Relaxed crystal structures

ErCuHg2 (F-43m), relaxed in PBEsol:
{"group": "F-43m", "cell": {"a": 6.757}, "sites": [["Hg", "4a", 0, 0, 0], ["Cu", "4b", 0.5, 0.5, 0.5], ["Hg", "4c", 0.25, 0.25, 0.25], ["Er", "4d", 0.75, 0.75, 0.75]]}

TiCuHg2 (I-4m2), relaxed in r2SCAN:
{"group": "I-4m2", "cell": {"a": 4.453, "c": 7.058}, "sites": [["Ti", "2a", 0, 0, 0], ["Cu", "2c", 0, 0.5, 0.25], ["Hg", "2b", 0, 0, 0.5], ["Hg", "2d", 0, 0.5, 0.75]]}

TiCuHg2 (Fm-3m), no spin, relaxed in r2SCAN:
{"group": "Fm-3m", "cell": {"a": 6.5}, "sites": [["Ti", "4a", 0, 0, 0], ["Cu", "4b", 0.5, 0.5, 0.5], ["Hg", "8c", 0.25, 0.25, 0.25]]}

TiW2Cu (P4/nmm), relaxed in r2SCAN:
{"group": "P4/nmm", "origin": 2, "cell": {"a": 3.157, "c": 11.949}, "sites": [["Cu", "2c", 0.25, 0.25, 0.0534], ["Ti", "2c", 0.25, 0.25, 0.83], ["W", "2c", 0.25, 0.25, 0.3032], ["W", "2c", 0.25, 0.25, 0.5685]]}

Ti2CuCd (P4mm), relaxed in PBEsol:
{"group": "P4mm", "cell": {"a": 2.948, "c": 7.383}, "sites": [["Ti", "1a", 0, 0, 0], ["Ti", "1b", 0.5, 0.5, 0.2501], ["Cu", "1a", 0, 0, 0.4645], ["Cd", "1b", 0.5, 0.5, 0.703]]}

Ti2CuCd (P4mm), relaxed in r2SCAN:
{"group": "P4mm", "cell": {"a": 2.973, "c": 7.44}, "sites": [["Ti", "1a", 0, 0, 0], ["Ti", "1b", 0.5, 0.5, 0.2504], ["Cu", "1a", 0, 0, 0.4636], ["Cd", "1b", 0.5, 0.5, 0.7009]]}

Ti2CuHg (P4mm), relaxed in r2SCAN:
{"group": "P4mm", "cell": {"a": 3.036, "c": 7.136}, "sites": [["Ti", "1a", 0, 0, 0], ["Ti", "1b", 0.5, 0.5, 0.2544], ["Cu", "1a", 0, 0, 0.4676], ["Hg", "1b", 0.5, 0.5, 0.7106]]}

Hf2CuCd (P4mm), relaxed in r2SCAN:
{"group": "P4mm", "cell": {"a": 3.144, "c": 7.67}, "sites": [["Hf", "1a", 0, 0, 0], ["Hf", "1b", 0.5, 0.5, 0.2739], ["Cu", "1a", 0, 0, 0.4917], ["Cd", "1b", 0.5, 0.5, 0.7042]]}

Ti2CuCd (P4/nmm), relaxed in r2SCAN:
{"group": "P4/nmm", "origin": 2, "cell": {"a": 3.062, "c": 14.037}, "sites": [["Cu", "2c", 0.25, 0.25, 0.0454], ["Ti", "2c", 0.25, 0.25, 0.8508], ["Ti", "2c", 0.25, 0.25, 0.2763], ["Cd", "2c", 0.25, 0.25, 0.5755]]}

Ti2CuCd (P4/mmm), relaxed in r2SCAN:
{"group": "P4/mmm", "cell": {"a": 2.859, "c": 8.05}, "sites": [["Cu", "1a", 0, 0, 0], ["Cd", "1b", 0, 0, 0.5], ["Ti", "2h", 0.5, 0.5, 0.2195]]}

Hf2CuCd (P4/nmm), relaxed in r2SCAN:
{"group": "P4/nmm", "origin": 2, "cell": {"a": 3.23, "c": 14.551}, "sites": [["Cu", "2c", 0.25, 0.25, 0.0422], ["Hf", "2c", 0.25, 0.25, 0.8518], ["Hf", "2c", 0.25, 0.25, 0.2882], ["Cd", "2c", 0.25, 0.25, 0.5657]]}
